Relaxed crystal structures

Ca2Cu12Zn5 (R-3m), relaxed in r2SCAN:
{"group": "R-3m", "cell": {"a": 8.613, "c": 12.532}, "sites": [["Ca", "6c", 0, 0, 0.3494], ["Cu", "18f", 0.298, 0, 0], ["Cu", "18h", 0.1653, 0.8347, 0.178], ["Zn", "6c", 0, 0, 0.0984], ["Zn", "9d", 0.5, 0, 0.5]]}

Ba3Zn2Sb4 (C2/m), relaxed in r2SCAN:
{"group": "C2/m", "cell": {"a": 17.933, "b": 4.785, "c": 7.712, "beta": 113.31}, "sites": [["Ba", "2a", 0, 0, 0], ["Ba", "4i", 0.1442, 0, 0.5965], ["Zn", "4i", 0.3307, 0, 0.04], ["Sb", "4i", 0.2062, 0, 0.1674], ["Sb", "4i", 0.4908, 0, 0.3098]]}

LaPd2Zn2 (I4/mmm), relaxed in r2SCAN:
{"group": "I4/mmm", "cell": {"a": 4.132, "c": 11.391}, "sites": [["La", "2a", 0, 0, 0], ["Zn", "4d", 0, 0.5, 0.25], ["Pd", "4e", 0, 0, 0.3819]]}

La2Pt3ZnSi4 (P-4m2), relaxed in r2SCAN:
{"group": "P-4m2", "cell": {"a": 4.271, "c": 10.035}, "sites": [["La", "2g", 0, 0.5, 0.2533], ["Pt", "1a", 0, 0, 0], ["Pt", "2g", 0, 0.5, 0.6182], ["Zn", "1b", 0.5, 0.5, 0], ["Si", "1c", 0.5, 0.5, 0.5], ["Si", "1d", 0, 0, 0.5], ["Si", "2g", 0, 0.5, 0.8643]]}

LiCu2Zn2 (Cmcm), relaxed in r2SCAN:
{"group": "Cmcm", "cell": {"a": 4.117, "b": 14.555, "c": 4.15}, "sites": [["Li", "4c", 0, 0.1501, 0.25], ["Cu", "4c", 0, 0.3516, 0.25], ["Cu", "4c", 0, 0.5478, 0.25], ["Zn", "4c", 0, 0.7475, 0.25], ["Zn", "4c", 0, 0.9485, 0.25]]}

LiCu2Zn2 (I4/mmm), relaxed in r2SCAN:
{"group": "I4/mmm", "cell": {"a": 2.979, "c": 14.446}, "sites": [["Li", "2a", 0, 0, 0], ["Zn", "4e", 0, 0, 0.3902], ["Cu", "4e", 0, 0, 0.2029]]}
